Relaxed structures from a DFT study of HCl adsorbed on fluorinated rutile GeO2(110), with 5.6 terminal F and 5.6 bridging F per nm²

They can include metastable forms and reference structures, such as a clean host or a free molecule. Learned potentials proposed many of the starting structures, and made any amorphous part.

A slab (ClF24Ge48HO84), relaxed in r2SCAN+rVV10 with the first 78 atoms held:
158
Lattice="10.6193 0 0 3.3333 10.0826 0 0 0 30" pbc="T T F"
F 0.001 0 5
F 2.326 1.68 5
F 4.652 3.361 5
F 6.977 5.042 5
F 9.302 6.722 5
F 11.627 8.402 5
F 6.473 0.841 5.663
F 8.798 2.521 5.663
F 11.123 4.201 5.662
F 2.83 5.882 5.662
F 5.155 7.562 5.662
F 7.481 9.243 5.663
Ge 0 0.001 6.717
Ge 2.326 1.681 6.717
Ge 4.651 3.361 6.717
Ge 6.977 5.042 6.717
Ge 9.302 6.722 6.717
Ge 11.627 8.403 6.717
O 8.725 0.173 6.83
O 4.22 1.508 6.831
O 11.05 1.853 6.83
O 6.546 3.189 6.831
O 2.756 3.534 6.83
O 8.871 4.869 6.831
O 5.082 5.214 6.83
O 11.197 6.55 6.83
O 7.407 6.895 6.83
O 2.903 8.23 6.83
O 9.733 8.575 6.83
O 5.228 9.91 6.83
Ge 5.31 0.001 6.934
Ge 7.635 1.681 6.933
Ge 9.961 3.361 6.933
Ge 1.667 5.042 6.933
Ge 3.992 6.722 6.933
Ge 6.318 8.403 6.933
O 6.473 0.841 8.081
O 8.798 2.521 8.082
O 11.123 4.201 8.081
O 2.829 5.882 8.081
O 5.155 7.562 8.081
O 7.48 9.243 8.081
O 0.001 0 8.687
O 2.326 1.681 8.687
O 4.651 3.361 8.687
O 6.977 5.042 8.687
O 9.302 6.722 8.687
O 11.628 8.402 8.687
Ge 1.163 0.841 9.883
Ge 3.489 2.521 9.883
Ge 5.814 4.201 9.883
Ge 8.139 5.882 9.883
Ge 10.465 7.562 9.883
Ge 12.79 9.243 9.883
O 8.341 0.704 9.957
Ge 6.473 0.841 10.008
O 4.604 0.977 9.957
O 10.666 2.385 9.957
Ge 8.798 2.521 10.009
O 6.93 2.657 9.957
O 2.373 4.065 9.957
Ge 11.123 4.201 10.009
O 9.255 4.338 9.958
O 4.698 5.745 9.957
Ge 2.83 5.882 10.008
O 11.581 6.018 9.957
O 7.023 7.426 9.957
Ge 5.155 7.562 10.008
O 3.287 7.699 9.958
O 9.349 9.106 9.957
Ge 7.481 9.243 10.008
O 5.612 9.379 9.957
O 0 0.001 11.112
O 2.326 1.681 11.112
O 4.651 3.361 11.112
O 6.976 5.042 11.112
O 9.302 6.722 11.112
O 11.627 8.403 11.112
O 6.473 0.839 11.884
O 8.799 2.52 11.885
O 11.124 4.201 11.885
O 2.83 5.882 11.885
O 5.155 7.562 11.885
O 7.481 9.242 11.884
Ge 0.001 0 12.988
O 8.751 0.137 13.04
O 4.194 1.544 13.038
Ge 2.326 1.681 12.988
O 11.077 1.817 13.04
O 6.52 3.224 13.037
Ge 4.652 3.361 12.989
O 2.783 3.497 13.04
O 8.845 4.905 13.038
Ge 6.976 5.041 12.989
O 5.108 5.177 13.039
O 11.17 6.585 13.039
Ge 9.302 6.721 12.988
O 7.434 6.858 13.04
O 2.876 8.266 13.039
Ge 11.628 8.402 12.988
O 9.759 8.539 13.04
O 5.202 9.947 13.039
Ge 5.309 0 13.111
Ge 7.635 1.68 13.11
Ge 9.962 3.362 13.111
Ge 1.668 5.042 13.113
Ge 3.993 6.722 13.112
Ge 6.318 8.402 13.113
O 6.473 0.842 14.307
O 8.797 2.521 14.307
O 11.122 4.201 14.308
O 2.83 5.882 14.308
O 5.155 7.562 14.308
O 7.481 9.244 14.308
O 0.002 0 14.914
O 2.328 1.679 14.914
O 4.655 3.359 14.914
O 6.977 5.037 14.913
O 9.303 6.719 14.914
O 11.628 8.401 14.914
Ge 1.165 0.839 16.062
Ge 3.49 2.521 16.061
Ge 5.814 4.202 16.069
Ge 8.138 5.881 16.061
Ge 10.465 7.56 16.062
Ge 12.792 9.24 16.06
O 8.368 0.667 16.161
O 4.582 1.011 16.169
O 10.692 2.346 16.166
O 6.905 2.692 16.176
O 2.397 4.029 16.162
O 9.229 4.369 16.169
O 4.725 5.709 16.166
O 11.554 6.054 16.166
O 7.05 7.391 16.161
O 3.261 7.734 16.165
O 9.377 9.069 16.165
O 5.587 9.415 16.166
Ge 6.473 0.837 16.271
Ge 8.8 2.519 16.268
Ge 11.125 4.201 16.278
Ge 2.83 5.88 16.279
Ge 5.156 7.561 16.279
Ge 7.481 9.241 16.278
F -0.001 -0.001 17.332
F 2.325 1.68 17.331
F 4.641 3.358 17.327
F 6.983 5.051 17.327
F 9.303 6.722 17.331
F 11.629 8.403 17.332
F 6.49 0.832 17.994
F 8.802 2.503 17.995
F 11.123 4.197 17.995
F 2.828 5.881 17.994
F 5.156 7.563 17.994
F 7.485 9.241 17.994
H 7.132 2.596 19.444
Cl 6.385 3.453 20.044

A slab (ClF24Ge48HO84), relaxed in r2SCAN+rVV10 with the first 78 atoms held:
158
Lattice="10.6193 0 0 3.3333 10.0826 0 0 0 30" pbc="T T F"
F 0.001 0 5
F 2.326 1.68 5
F 4.652 3.361 5
F 6.977 5.042 5
F 9.302 6.722 5
F 11.627 8.402 5
F 6.473 0.841 5.663
F 8.798 2.521 5.663
F 11.123 4.201 5.662
F 2.83 5.882 5.662
F 5.155 7.562 5.662
F 7.481 9.243 5.663
Ge 0 0.001 6.717
Ge 2.326 1.681 6.717
Ge 4.651 3.361 6.717
Ge 6.977 5.042 6.717
Ge 9.302 6.722 6.717
Ge 11.627 8.403 6.717
O 8.725 0.173 6.83
O 4.22 1.508 6.831
O 11.05 1.853 6.83
O 6.546 3.189 6.831
O 2.756 3.534 6.83
O 8.871 4.869 6.831
O 5.082 5.214 6.83
O 11.197 6.55 6.83
O 7.407 6.895 6.83
O 2.903 8.23 6.83
O 9.733 8.575 6.83
O 5.228 9.91 6.83
Ge 5.31 0.001 6.934
Ge 7.635 1.681 6.933
Ge 9.961 3.361 6.933
Ge 1.667 5.042 6.933
Ge 3.992 6.722 6.933
Ge 6.318 8.403 6.933
O 6.473 0.841 8.081
O 8.798 2.521 8.082
O 11.123 4.201 8.081
O 2.829 5.882 8.081
O 5.155 7.562 8.081
O 7.48 9.243 8.081
O 0.001 0 8.687
O 2.326 1.681 8.687
O 4.651 3.361 8.687
O 6.977 5.042 8.687
O 9.302 6.722 8.687
O 11.628 8.402 8.687
Ge 1.163 0.841 9.883
Ge 3.489 2.521 9.883
Ge 5.814 4.201 9.883
Ge 8.139 5.882 9.883
Ge 10.465 7.562 9.883
Ge 12.79 9.243 9.883
O 8.341 0.704 9.957
Ge 6.473 0.841 10.008
O 4.604 0.977 9.957
O 10.666 2.385 9.957
Ge 8.798 2.521 10.009
O 6.93 2.657 9.957
O 2.373 4.065 9.957
Ge 11.123 4.201 10.009
O 9.255 4.338 9.958
O 4.698 5.745 9.957
Ge 2.83 5.882 10.008
O 11.581 6.018 9.957
O 7.023 7.426 9.957
Ge 5.155 7.562 10.008
O 3.287 7.699 9.958
O 9.349 9.106 9.957
Ge 7.481 9.243 10.008
O 5.612 9.379 9.957
O 0 0.001 11.112
O 2.326 1.681 11.112
O 4.651 3.361 11.112
O 6.976 5.042 11.112
O 9.302 6.722 11.112
O 11.627 8.403 11.112
O 6.473 0.841 11.885
O 8.798 2.521 11.885
O 11.123 4.201 11.885
O 2.829 5.882 11.884
O 5.155 7.563 11.884
O 7.481 9.243 11.884
Ge 0 0.001 12.988
O 8.751 0.136 13.039
O 4.194 1.545 13.04
Ge 2.326 1.681 12.988
O 11.077 1.817 13.039
O 6.519 3.225 13.038
Ge 4.651 3.362 12.989
O 2.783 3.498 13.038
O 8.845 4.906 13.04
Ge 6.976 5.042 12.989
O 5.107 5.179 13.037
O 11.17 6.586 13.04
Ge 9.302 6.722 12.988
O 7.433 6.858 13.038
O 2.877 8.266 13.039
Ge 11.627 8.403 12.988
O 9.759 8.539 13.039
O 5.202 9.947 13.04
Ge 5.31 0.001 13.113
Ge 7.635 1.681 13.113
Ge 9.96 3.361 13.113
Ge 1.666 5.041 13.111
Ge 3.992 6.722 13.109
Ge 6.319 8.403 13.111
O 6.473 0.84 14.308
O 8.798 2.521 14.308
O 11.125 4.201 14.308
O 2.831 5.881 14.307
O 5.155 7.561 14.307
O 7.48 9.242 14.308
O 0 0.001 14.914
O 2.325 1.683 14.914
O 4.651 3.365 14.913
O 6.973 5.043 14.914
O 9.3 6.723 14.914
O 11.626 8.403 14.914
Ge 1.163 0.842 16.062
Ge 3.489 2.522 16.061
Ge 5.814 4.201 16.069
Ge 8.138 5.881 16.061
Ge 10.463 7.564 16.062
Ge 12.788 9.245 16.06
O 8.367 0.669 16.165
O 4.578 1.011 16.161
O 10.693 2.349 16.166
O 6.903 2.694 16.166
O 2.399 4.033 16.169
O 9.231 4.374 16.162
O 4.722 5.71 16.175
O 11.555 6.056 16.166
O 7.046 7.391 16.169
O 3.259 7.735 16.161
O 9.374 9.07 16.166
O 5.584 9.416 16.165
Ge 6.472 0.841 16.279
Ge 8.798 2.522 16.279
Ge 11.123 4.202 16.278
Ge 2.828 5.883 16.269
Ge 5.154 7.565 16.27
Ge 7.48 9.244 16.278
F -0.001 -0.001 17.332
F 2.325 1.681 17.331
F 4.645 3.352 17.327
F 6.986 5.044 17.327
F 9.303 6.723 17.331
F 11.629 8.403 17.332
F 6.472 0.839 17.994
F 8.8 2.521 17.995
F 11.124 4.206 17.994
F 2.827 5.899 17.995
F 5.138 7.57 17.994
F 7.477 9.244 17.994
H 4.505 5.809 19.451
Cl 5.248 4.946 20.046

A slab (ClF24Ge48HO84), relaxed in r2SCAN+rVV10 with the first 78 atoms held:
158
Lattice="10.6193 0 0 3.3333 10.0826 0 0 0 30" pbc="T T F"
F 0.001 0 5
F 2.326 1.68 5
F 4.652 3.361 5
F 6.977 5.042 5
F 9.302 6.722 5
F 11.627 8.402 5
F 6.473 0.841 5.663
F 8.798 2.521 5.663
F 11.123 4.201 5.662
F 2.83 5.882 5.662
F 5.155 7.562 5.662
F 7.481 9.243 5.663
Ge 0 0.001 6.717
Ge 2.326 1.681 6.717
Ge 4.651 3.361 6.717
Ge 6.977 5.042 6.717
Ge 9.302 6.722 6.717
Ge 11.627 8.403 6.717
O 8.725 0.173 6.83
O 4.22 1.508 6.831
O 11.05 1.853 6.83
O 6.546 3.189 6.831
O 2.756 3.534 6.83
O 8.871 4.869 6.831
O 5.082 5.214 6.83
O 11.197 6.55 6.83
O 7.407 6.895 6.83
O 2.903 8.23 6.83
O 9.733 8.575 6.83
O 5.228 9.91 6.83
Ge 5.31 0.001 6.934
Ge 7.635 1.681 6.933
Ge 9.961 3.361 6.933
Ge 1.667 5.042 6.933
Ge 3.992 6.722 6.933
Ge 6.318 8.403 6.933
O 6.473 0.841 8.081
O 8.798 2.521 8.082
O 11.123 4.201 8.081
O 2.829 5.882 8.081
O 5.155 7.562 8.081
O 7.48 9.243 8.081
O 0.001 0 8.687
O 2.326 1.681 8.687
O 4.651 3.361 8.687
O 6.977 5.042 8.687
O 9.302 6.722 8.687
O 11.628 8.402 8.687
Ge 1.163 0.841 9.883
Ge 3.489 2.521 9.883
Ge 5.814 4.201 9.883
Ge 8.139 5.882 9.883
Ge 10.465 7.562 9.883
Ge 12.79 9.243 9.883
O 8.341 0.704 9.957
Ge 6.473 0.841 10.008
O 4.604 0.977 9.957
O 10.666 2.385 9.957
Ge 8.798 2.521 10.009
O 6.93 2.657 9.957
O 2.373 4.065 9.957
Ge 11.123 4.201 10.009
O 9.255 4.338 9.958
O 4.698 5.745 9.957
Ge 2.83 5.882 10.008
O 11.581 6.018 9.957
O 7.023 7.426 9.957
Ge 5.155 7.562 10.008
O 3.287 7.699 9.958
O 9.349 9.106 9.957
Ge 7.481 9.243 10.008
O 5.612 9.379 9.957
O 0 0.001 11.112
O 2.326 1.681 11.112
O 4.651 3.361 11.112
O 6.976 5.042 11.112
O 9.302 6.722 11.112
O 11.627 8.403 11.112
O 6.473 0.839 11.884
O 8.799 2.52 11.885
O 11.124 4.201 11.885
O 2.83 5.882 11.885
O 5.155 7.562 11.885
O 7.481 9.242 11.884
Ge 0.001 0 12.988
O 8.751 0.137 13.04
O 4.194 1.544 13.038
Ge 2.326 1.681 12.988
O 11.077 1.817 13.04
O 6.52 3.224 13.037
Ge 4.652 3.361 12.989
O 2.783 3.497 13.04
O 8.845 4.905 13.038
Ge 6.976 5.041 12.989
O 5.108 5.178 13.039
O 11.17 6.586 13.039
Ge 9.302 6.721 12.988
O 7.434 6.858 13.04
O 2.876 8.266 13.039
Ge 11.627 8.402 12.988
O 9.759 8.539 13.04
O 5.202 9.947 13.038
Ge 5.309 0 13.111
Ge 7.635 1.681 13.11
Ge 9.961 3.362 13.112
Ge 1.668 5.042 13.113
Ge 3.993 6.722 13.112
Ge 6.318 8.402 13.113
O 6.472 0.842 14.307
O 8.797 2.522 14.307
O 11.122 4.201 14.308
O 2.83 5.882 14.308
O 5.155 7.562 14.308
O 7.481 9.244 14.308
O 0.002 0 14.914
O 2.328 1.679 14.914
O 4.655 3.359 14.914
O 6.977 5.037 14.914
O 9.303 6.72 14.914
O 11.628 8.401 14.914
Ge 1.165 0.839 16.062
Ge 3.489 2.522 16.061
Ge 5.813 4.202 16.069
Ge 8.138 5.881 16.061
Ge 10.465 7.56 16.062
Ge 12.792 9.24 16.06
O 8.368 0.667 16.161
O 4.582 1.011 16.169
O 10.692 2.346 16.166
O 6.905 2.692 16.175
O 2.397 4.029 16.162
O 9.229 4.37 16.169
O 4.724 5.709 16.166
O 11.554 6.054 16.166
O 7.05 7.391 16.162
O 3.261 7.734 16.165
O 9.377 9.07 16.165
O 5.587 9.415 16.166
Ge 6.473 0.838 16.27
Ge 8.8 2.519 16.27
Ge 11.124 4.201 16.278
Ge 2.83 5.881 16.279
Ge 5.156 7.561 16.279
Ge 7.481 9.242 16.278
F -0.001 -0.001 17.332
F 2.325 1.68 17.331
F 4.641 3.358 17.327
F 6.982 5.05 17.327
F 9.303 6.722 17.331
F 11.629 8.403 17.332
F 6.489 0.833 17.995
F 8.799 2.502 17.995
F 11.123 4.197 17.994
F 2.828 5.882 17.994
F 5.156 7.563 17.994
F 7.485 9.242 17.995
H 7.028 2.521 19.449
Cl 6.363 3.444 20.048
